Relaxed surfaces of Gd2ZrO5 (Cmcm)

Miller indices refer to the conventional cell with roughly a = 4.2 Å, b = 11.5 Å, c = 11.0 Å. A slab's termination, or an adsorbate's site, needn't be the most stable one. Unless it was free, the lattice is the bulk crystal's, which may come from another functional.

A (110) slab (12 Gd, 30 O and 6 Zr atoms), relaxed in r2SCAN+rVV10:
48
Lattice="6.0565 0 0 0 10.9413 0 0 0 25.3672" pbc="T T F"
O 1.788 1.055 7.73
O 1.791 4.416 7.729
O 2.11 8.206 7.959
Gd 3.192 6.171 8.267
Gd 3.191 10.24 8.264
Zr 2.786 2.736 8.435
O 4.243 1.308 8.704
O 4.239 4.164 8.727
O 5.313 6.771 8.848
O 5.31 9.641 8.855
Gd 0.198 0.737 9.308
Gd 0.2 4.733 9.309
Zr 0.61 8.206 9.382
O 1.801 6.369 9.926
O 1.801 10.044 9.924
O 1.535 2.736 9.996
O 0.17 0.973 11.566
O 0.171 4.499 11.567
O 0.465 8.206 11.58
Zr 1.338 2.736 12.146
Gd 1.764 6.196 12.152
Gd 1.764 10.216 12.15
O 2.691 1.306 12.611
O 2.692 4.165 12.612
O 3.811 6.777 12.756
O 3.811 9.636 12.755
Gd 4.739 0.726 13.215
Gd 4.739 4.746 13.217
Zr 5.165 8.207 13.221
O 6.038 2.735 13.787
O 0.276 6.444 13.801
O 0.276 9.97 13.8
O 4.702 0.899 15.442
O 4.702 4.573 15.443
O 4.967 8.206 15.372
Zr 5.893 2.735 15.985
Gd 0.248 6.208 16.059
Gd 0.246 10.204 16.058
O 1.19 1.3 16.52
O 1.193 4.17 16.512
O 2.264 9.634 16.641
O 2.26 6.779 16.663
Zr 3.717 8.206 16.932
Gd 3.31 0.701 17.1
Gd 3.312 4.77 17.103
O 4.393 2.735 17.408
O 4.715 6.526 17.637
O 4.712 9.886 17.638

A (100) slab (20 Gd, 50 O and 10 Zr atoms), relaxed in r2SCAN+rVV10:
80
Lattice="10.9413 0 0 0 11.3902 0 0 0 23.6236" pbc="T T F"
O 1.328 0.475 7.421
O 6.799 10.915 7.421
O 4.388 3.104 7.617
O 9.859 8.286 7.617
Gd 6.171 1.64 7.693
Gd 10.24 1.689 7.69
O 1.07 3.141 7.716
O 6.541 8.249 7.716
Gd 4.77 9.701 7.69
Gd 0.701 9.75 7.693
O 8.203 2.764 7.823
O 2.732 8.627 7.823
O 4.185 0.428 7.875
Zr 2.742 1.912 7.925
Zr 8.213 9.478 7.925
O 9.656 10.962 7.875
O 6.339 2.37 9.733
O 10.074 2.394 9.74
Zr 8.204 3.631 9.699
Gd 0.752 4.133 9.702
Gd 4.71 4.11 9.675
O 6.761 5.075 9.68
O 9.625 5.104 9.682
O 1.29 6.315 9.68
O 4.154 6.286 9.682
Gd 6.222 7.257 9.702
Gd 10.18 7.281 9.675
Zr 2.733 7.76 9.699
O 0.868 9.02 9.733
O 4.603 8.996 9.74
O 2.742 2.603 9.816
O 8.213 8.787 9.816
O 1.307 0.549 11.812
O 4.163 0.551 11.812
Gd 6.178 1.601 11.812
Gd 10.226 1.599 11.812
Zr 2.739 1.979 11.812
O 8.203 2.956 11.812
O 0.986 3.333 11.812
O 4.489 3.349 11.812
O 9.959 8.041 11.812
O 6.457 8.057 11.812
O 2.732 8.434 11.812
Zr 8.209 9.412 11.812
Gd 0.707 9.79 11.812
Gd 4.755 9.791 11.812
O 6.778 10.842 11.812
O 9.633 10.839 11.812
O 2.742 2.603 13.807
O 8.213 8.787 13.807
O 6.339 2.37 13.89
O 10.074 2.394 13.883
Zr 8.204 3.631 13.924
Gd 0.752 4.133 13.922
Gd 4.71 4.11 13.949
O 6.761 5.075 13.943
O 9.625 5.104 13.942
O 1.29 6.315 13.943
O 4.154 6.286 13.942
Gd 6.222 7.257 13.922
Gd 10.18 7.281 13.949
Zr 2.733 7.76 13.924
O 0.868 9.02 13.89
O 4.603 8.996 13.883
O 4.185 0.428 15.748
Zr 2.742 1.912 15.698
Zr 8.213 9.478 15.698
O 9.656 10.962 15.748
O 8.203 2.764 15.8
O 2.732 8.627 15.8
Gd 6.171 1.64 15.93
Gd 10.24 1.689 15.934
O 1.07 3.141 15.907
O 6.541 8.249 15.907
Gd 4.77 9.701 15.934
Gd 0.701 9.75 15.93
O 4.388 3.104 16.007
O 9.859 8.286 16.007
O 1.328 0.475 16.203
O 6.799 10.915 16.203

A (011) slab (12 Gd, 30 O and 6 Zr atoms), relaxed in r2SCAN+rVV10:
48
Lattice="4.1218 0 0 0 15.794 0 0 0 26.9492" pbc="T T F"
O 0 0.396 7.841
O 2.061 2.824 8.1
Zr 2.061 0.896 8.288
Gd 0 13.731 8.274
O 2.061 14.423 8.569
O 0 11.655 8.861
O 2.061 6.964 9.103
Gd 2.061 4.687 9.235
Gd 0 7.533 9.837
O 0 5.104 9.914
O 2.061 0.821 10.245
O 0 13.783 10.527
Zr 0 11.505 10.802
O 0 9.487 10.911
Gd 2.061 14.423 10.993
O 2.061 12.034 11.338
O 2.061 4.386 11.597
O 0 6.904 11.994
Gd 2.061 1.975 12.104
Zr 0 4.885 12.064
O 0 2.723 12.474
O 2.061 15.604 12.865
Gd 0 8.873 13.134
O 0 11.238 13.08
Gd 2.061 11.662 13.815
O 2.061 9.297 13.87
O 0 4.931 14.083
O 2.061 2.018 14.474
Gd 0 2.767 14.844
Zr 2.061 15.651 14.884
O 2.061 13.632 14.955
O 0 0.357 15.351
O 0 8.502 15.613
Gd 0 6.113 15.955
O 2.061 11.049 16.039
Zr 2.061 9.03 16.15
O 2.061 6.754 16.422
O 0 3.922 16.703
O 2.061 15.432 17.034
Gd 2.061 13.003 17.112
Gd 0 0.054 17.713
O 0 13.572 17.846
O 2.061 8.881 18.089
O 0 6.113 18.379
Zr 0 3.847 18.661
Gd 2.061 6.805 18.674
O 0 1.918 18.847
O 2.061 4.345 19.109

A (023) slab (16 Gd, 40 O and 8 Zr atoms), relaxed in r2SCAN+rVV10:
64
Lattice="4.1218 0 0 2.0609 20.2885 0 0 0 27.3922" pbc="T T F"
O 4.122 6.821 7.767
O 2.061 13.251 8.374
O 4.122 10.817 8.523
O 2.061 17.518 8.499
O 2.061 3.916 8.557
Gd 4.122 5.004 8.709
Zr 2.061 11.358 8.87
Gd 2.061 15.279 9.1
Gd 4.122 18.188 9.109
Gd 4.122 8.41 9.164
O 2.061 0.146 9.621
Zr 2.061 2.165 9.605
O 2.061 9.217 9.597
O 4.122 15.856 9.683
O 4.122 2.553 9.864
O 4.122 6.342 10.494
O 2.061 11.692 10.816
O 4.122 18.032 11.331
O 2.061 15.465 11.484
O 2.061 2.197 11.631
O 4.122 8.857 11.694
Gd 2.061 9.656 11.869
Zr 4.122 16.036 11.855
Gd 4.122 20.105 12.104
Gd 4.122 2.766 12.267
Zr 4.122 6.855 12.412
Gd 2.061 13.161 12.422
O 4.122 14.001 12.643
O 4.122 0.402 12.695
O 4.122 4.86 12.912
O 2.061 7.389 12.866
O 2.061 11.167 13.585
O 4.122 16.504 13.807
O 4.122 2.522 14.48
O 4.122 20.282 14.526
O 4.122 6.98 14.696
O 2.061 13.67 14.749
Zr 4.122 0.528 14.98
Gd 4.122 14.51 14.97
Gd 4.122 4.616 15.124
Gd 2.061 7.566 15.287
Zr 2.061 11.635 15.537
Gd 4.122 18.016 15.523
O 2.061 18.814 15.698
O 2.061 5.186 15.761
O 4.122 12.206 15.908
O 2.061 9.64 16.061
O 4.122 15.979 16.575
O 4.122 1.041 16.898
O 4.122 4.83 17.528
O 2.061 11.815 17.708
Zr 2.061 5.218 17.787
O 2.061 7.237 17.771
O 4.122 18.454 17.794
Gd 2.061 19.262 18.228
Gd 2.061 9.484 18.282
Gd 4.122 12.392 18.291
Zr 4.122 16.313 18.522
Gd 4.122 2.379 18.683
O 2.061 3.467 18.834
O 4.122 10.153 18.893
O 2.061 16.855 18.869
O 4.122 14.421 19.018
O 4.122 0.561 19.625

A (001) slab (4 Gd, 10 O and 2 Zr atoms), relaxed in r2SCAN+rVV10:
16
Lattice="4.1218 0 0 2.0609 5.6951 0 0 0 24.843" pbc="T T F"
O 4.122 3.295 7.901
Gd 2.061 4.039 7.891
O 4.122 0.375 8.363
Zr 4.122 1.903 9.616
O 2.061 2.619 9.644
O 4.122 0.554 11.14
O 4.122 3.265 11.418
Gd 2.061 4.093 11.703
Gd 4.122 1.601 13.138
O 2.061 2.429 13.424
O 2.061 5.14 13.701
O 4.122 3.076 15.197
Zr 2.061 3.792 15.224
O 2.061 5.321 16.477
Gd 4.122 1.656 16.95
O 2.061 2.401 16.94

A (110) slab (20 Gd, 50 O and 10 Zr atoms), relaxed in r2SCAN+rVV10 with the first 32 atoms held:
80
Lattice="6.0565 0 0 0 10.9413 0 0 0 33.1189" pbc="T T F"
O 3.775 6.775 12.873
O 3.775 9.637 12.873
Gd 4.746 0.739 13.224
Gd 4.746 4.731 13.224
Zr 5.125 8.206 13.362
O 0.054 2.735 13.718
O 0.284 6.435 13.801
O 0.284 9.977 13.801
O 4.817 0.965 15.442
O 4.817 4.506 15.442
O 5.047 8.206 15.525
Zr 6.032 2.735 15.881
Gd 0.355 6.21 16.019
Gd 0.355 10.202 16.019
O 1.325 1.305 16.37
O 1.325 4.166 16.37
O 2.373 6.775 16.749
O 2.373 9.637 16.749
Gd 3.343 0.739 17.1
Gd 3.343 4.731 17.1
Zr 3.723 8.206 17.238
O 4.708 2.735 17.594
O 4.938 6.435 17.677
O 4.938 9.977 17.677
O 3.414 0.965 19.317
O 3.414 4.506 19.317
O 3.644 8.206 19.401
Zr 4.629 2.735 19.757
Gd 5.009 6.21 19.895
Gd 5.009 10.202 19.895
O 5.979 1.305 20.246
O 5.979 4.166 20.246
O 1.75 1.044 7.713
O 1.752 4.426 7.711
O 2.062 8.206 7.968
Gd 3.153 6.18 8.258
Gd 3.152 10.232 8.257
Zr 2.753 2.735 8.39
O 4.21 1.309 8.677
O 4.207 4.162 8.689
O 5.269 6.774 8.87
O 5.267 9.638 8.874
Gd 0.162 0.733 9.298
Gd 0.163 4.738 9.298
Zr 0.566 8.206 9.415
O 1.774 6.374 9.924
O 1.774 10.038 9.924
O 1.502 2.735 9.952
O 0.164 0.961 11.556
O 0.165 4.51 11.555
O 0.423 8.206 11.617
Zr 1.367 2.735 12.083
Gd 1.756 6.207 12.145
Gd 1.756 10.204 12.145
O 2.715 1.304 12.558
O 2.714 4.167 12.56
O 0.983 6.775 20.56
O 0.984 9.637 20.559
Gd 1.942 0.737 20.974
Gd 1.942 4.734 20.974
Zr 2.33 8.206 21.036
O 3.275 2.735 21.502
O 3.533 6.432 21.563
O 3.533 9.98 21.563
O 1.924 0.903 23.195
O 1.924 4.568 23.195
O 2.196 8.206 23.167
Zr 3.131 2.735 23.704
Gd 3.536 6.204 23.821
Gd 3.535 10.208 23.821
O 4.486 1.303 24.249
O 4.487 4.167 24.245
O 5.544 6.78 24.442
O 5.548 9.633 24.43
Zr 0.945 8.206 24.729
Gd 0.545 0.709 24.861
Gd 0.545 4.761 24.862
O 1.636 2.735 25.151
O 1.947 6.515 25.406
O 1.946 9.897 25.408

A (010) slab (8 Gd, 20 O and 4 Zr atoms), relaxed in r2SCAN+rVV10:
32
Lattice="4.1218 0 0 0 10.9413 0 0 0 25.6563" pbc="T T F"
O 0 1.229 7.75
O 0 4.242 7.75
Gd 0 6.059 8.804
Gd 0 10.353 8.804
Zr 0 2.735 8.973
O 2.061 6.444 9.492
O 2.061 9.968 9.492
O 2.061 2.735 9.806
O 0 8.206 10.158
O 0 0.878 10.459
O 0 4.592 10.459
Zr 2.061 8.206 10.803
Gd 2.061 0.78 11.269
Gd 2.061 4.691 11.269
O 2.061 6.773 12.24
O 2.061 9.639 12.24
O 2.061 1.302 13.416
O 2.061 4.168 13.416
Gd 2.061 6.25 14.387
Gd 2.061 10.162 14.387
Zr 2.061 2.735 14.853
O 0 6.349 15.197
O 0 10.063 15.197
O 0 2.735 15.498
O 2.061 8.206 15.851
O 2.061 0.974 16.164
O 2.061 4.497 16.164
Zr 0 8.206 16.683
Gd 0 0.589 16.852
Gd 0 4.882 16.852
O 0 6.7 17.906
O 0 9.712 17.906

A (130) slab (16 Gd, 40 O and 8 Zr atoms), relaxed in r2SCAN+rVV10:
64
Lattice="8.406 0 0 0 10.9413 0 0 0 25.7973" pbc="T T F"
O 5.606 1.061 7.749
O 5.605 4.41 7.749
O 2.881 6.705 7.816
O 2.881 9.707 7.816
O 5.793 8.206 8.187
Gd 3.564 0.63 8.53
Gd 3.564 4.841 8.53
Zr 3.752 8.206 8.718
Zr 6.216 2.736 8.823
Gd 6.673 6.194 8.837
Gd 6.672 10.218 8.837
O 7.453 1.315 9.66
O 4.42 2.736 9.697
O 7.454 4.156 9.658
O 4.718 6.239 9.795
O 4.717 10.173 9.795
O 8.124 6.776 10.447
O 8.125 9.636 10.446
O 2.458 0.979 10.454
O 2.459 4.492 10.455
O 2.721 8.206 10.667
Gd 0.391 0.724 11.277
Gd 0.392 4.747 11.277
Zr 3.267 2.735 11.515
Zr 0.695 8.206 11.513
Gd 3.624 6.211 11.735
Gd 3.623 10.201 11.735
O 1.351 2.735 12.39
O 4.249 1.302 12.543
O 4.25 4.168 12.543
O 1.542 6.447 12.506
O 1.541 9.964 12.506
O 7.829 0.977 13.291
O 7.829 4.494 13.291
O 5.121 6.773 13.254
O 5.121 9.639 13.254
O 8.02 8.206 13.407
Gd 5.747 0.741 14.062
Gd 5.747 4.73 14.062
Zr 0.269 2.735 14.284
Zr 6.104 8.206 14.282
Gd 0.573 6.195 14.52
Gd 0.573 10.218 14.521
O 6.65 2.735 15.131
O 6.912 6.449 15.343
O 6.912 9.963 15.343
O 1.247 1.305 15.351
O 1.246 4.166 15.352
O 4.653 0.768 16.002
O 4.653 4.702 16.002
O 1.918 6.786 16.137
O 4.951 8.206 16.1
O 1.916 9.627 16.139
Gd 2.698 0.724 16.961
Gd 2.698 4.747 16.96
Zr 3.155 8.206 16.974
Zr 5.618 2.735 17.079
Gd 5.807 6.101 17.267
Gd 5.806 10.311 17.267
O 3.577 2.736 17.61
O 6.489 1.235 17.981
O 6.489 4.236 17.981
O 3.765 6.532 18.048
O 3.765 9.88 18.048

A (132) slab (20 Gd, 50 O and 10 Zr atoms), relaxed in r2SCAN+rVV10:
80
Lattice="8.406 0 0 -2.3427 12.2844 0 0 0 28.0227" pbc="T T F"
O 5.811 1.125 7.752
O 5.164 9.955 7.937
Zr 3.979 11.484 8.275
Gd 3.613 1.151 8.574
O 0.192 9.135 8.611
O 2.864 3.135 8.755
O 2.138 11.106 8.766
Gd 1.196 7.181 9.014
Gd 6.52 8.705 9.181
O -0.788 6.687 9.469
Gd 6.646 2.303 9.587
O 5.673 4.28 9.785
O 4.724 12.252 9.863
O 2.759 5.863 9.98
O 2.455 0.032 10.106
Zr 0.926 10.272 10.235
Zr 3.691 4.071 10.297
O 4.659 1.885 10.373
O 1.857 8.473 10.626
O 5.45 7.934 11.002
O -1.053 9.909 10.984
O -0.167 2.118 11.114
Gd -1.892 12.184 11.1
Gd 6.629 5.793 11.263
Gd 3.429 7.282 11.692
O 1.85 11.052 11.892
O 2.687 3.21 12.019
O 4.554 5.306 12.031
Gd 3.622 0.955 12.102
O -0.291 4.607 12.475
Zr 6.32 9.002 12.716
O 5.511 11.041 12.711
Zr 0.702 2.881 12.796
O 1.534 0.834 12.901
O -1.098 7.279 12.957
Gd 3.422 10.887 13.443
O 4.403 8.594 13.542
O 2.448 6.61 13.585
O 5.091 0.785 13.719
Gd 3.651 4.538 13.899
Gd 0.345 6.063 14.125
O -1.095 9.816 14.305
O 1.549 3.99 14.439
O 8 2.006 14.482
Gd -1.769 11.998 14.58
O 5.095 3.322 15.067
O 2.462 9.767 15.122
Zr 3.295 7.719 15.227
Zr 6.082 1.598 15.307
O 4.549 11.843 15.312
O 4.287 5.993 15.549
Gd 0.374 9.645 15.921
O -0.558 5.294 15.993
O 1.309 7.391 16.005
O -0.197 11.832 16.132
Gd 0.567 3.319 16.332
Gd 5.773 4.807 16.761
O 4.163 8.483 16.909
Gd 3.546 10.7 16.923
O 5.049 0.691 17.04
O 6.952 2.667 17.022
O 2.139 2.127 17.398
O -0.663 8.715 17.65
Zr 0.305 6.529 17.727
Zr 3.07 0.328 17.789
O 1.542 10.569 17.917
O 1.237 4.737 18.043
O 6.729 6.32 18.239
O 5.335 10.632 18.161
Gd 5.756 8.297 18.436
O 4.785 3.913 18.555
Gd 5.882 1.895 18.842
Gd 2.8 3.42 19.009
O 1.132 7.465 19.269
O -0.484 11.778 19.258
O 3.805 1.466 19.412
Gd 0.383 9.449 19.449
Zr 6.08 11.401 19.749
O 7.238 0.646 20.087
O 6.591 9.475 20.272

A (150) slab (24 Gd, 60 O and 12 Zr atoms), relaxed in r2SCAN+rVV10:
96
Lattice="10.9413 0 0 0 11.7736 0 0 0 28.3617" pbc="T T F"
O 6.709 11.241 7.8
O 9.706 11.24 7.799
O 1.072 8.657 8.4
O 4.401 8.661 8.4
Gd 0.626 10.82 8.663
Gd 4.847 10.822 8.664
O 8.207 8.578 8.903
Zr 8.207 10.687 8.909
Zr 2.736 8.328 9.591
O 6.709 3.363 9.747
O 9.702 3.365 9.748
Gd 6.192 7.883 9.704
Gd 10.221 7.883 9.707
O 2.737 10.286 10.023
O 0.984 0.639 10.224
O 4.487 0.64 10.225
O 6.216 10.01 10.197
O 10.197 10.01 10.196
O 8.206 0.415 10.544
Gd 0.592 2.79 10.651
Gd 4.878 2.79 10.651
O 1.32 7.306 10.687
O 4.15 7.288 10.672
Zr 8.206 2.686 10.799
Zr 2.735 0.09 11.475
O 6.767 6.932 11.644
O 9.643 6.922 11.64
O 2.735 2.172 11.827
Gd 6.233 11.543 11.806
Gd 10.179 11.543 11.806
O 6.364 1.984 12.072
O 10.048 1.984 12.072
O 0.95 4.235 12.293
O 4.52 4.236 12.292
O 8.205 4.101 12.492
Gd 0.728 6.437 12.595
Gd 4.74 6.438 12.591
O 1.303 11.167 12.722
O 4.169 11.171 12.723
Zr 8.205 6.238 12.894
Zr 2.735 3.643 13.426
O 6.772 10.54 13.687
O 9.638 10.544 13.689
Gd 6.231 3.412 13.784
Gd 10.179 3.412 13.785
O 2.735 5.733 13.872
O 6.455 5.611 14.063
O 9.953 5.61 14.066
O 0.984 7.868 14.299
O 4.482 7.869 14.296
O 8.206 7.746 14.489
Gd 0.76 10.067 14.577
Gd 4.709 10.067 14.577
O 1.302 2.938 14.675
O 4.167 2.935 14.673
Zr 8.206 9.836 14.936
Zr 2.734 7.241 15.467
O 6.773 2.312 15.64
O 9.639 2.308 15.639
Gd 6.199 7.042 15.766
Gd 10.21 7.041 15.771
O 2.734 9.378 15.87
O 6.421 9.244 16.069
O 9.99 9.243 16.069
O 0.893 11.495 16.29
O 4.577 11.495 16.289
O 8.205 11.307 16.535
Gd 0.763 1.936 16.556
Gd 4.709 1.936 16.556
O 1.296 6.547 16.718
O 4.173 6.557 16.721
Zr 8.206 1.616 16.886
Zr 2.735 10.793 17.562
O 6.791 6.173 17.675
O 9.621 6.191 17.69
Gd 6.063 10.689 17.711
Gd 10.348 10.689 17.711
O 2.736 1.29 17.818
O 6.454 1.066 18.137
O 9.958 1.066 18.137
O 0.746 3.469 18.165
O 4.726 3.469 18.165
O 8.207 3.193 18.339
O 1.239 10.116 18.615
O 4.232 10.114 18.614
Gd 0.721 5.596 18.658
Gd 4.751 5.596 18.655
Zr 8.206 5.151 18.77
Zr 2.737 2.792 19.453
O 2.737 4.901 19.459
Gd 6.097 2.659 19.698
Gd 10.317 2.657 19.698
O 6.543 4.822 19.962
O 9.871 4.818 19.962
O 1.238 2.238 20.562
O 4.235 2.239 20.562
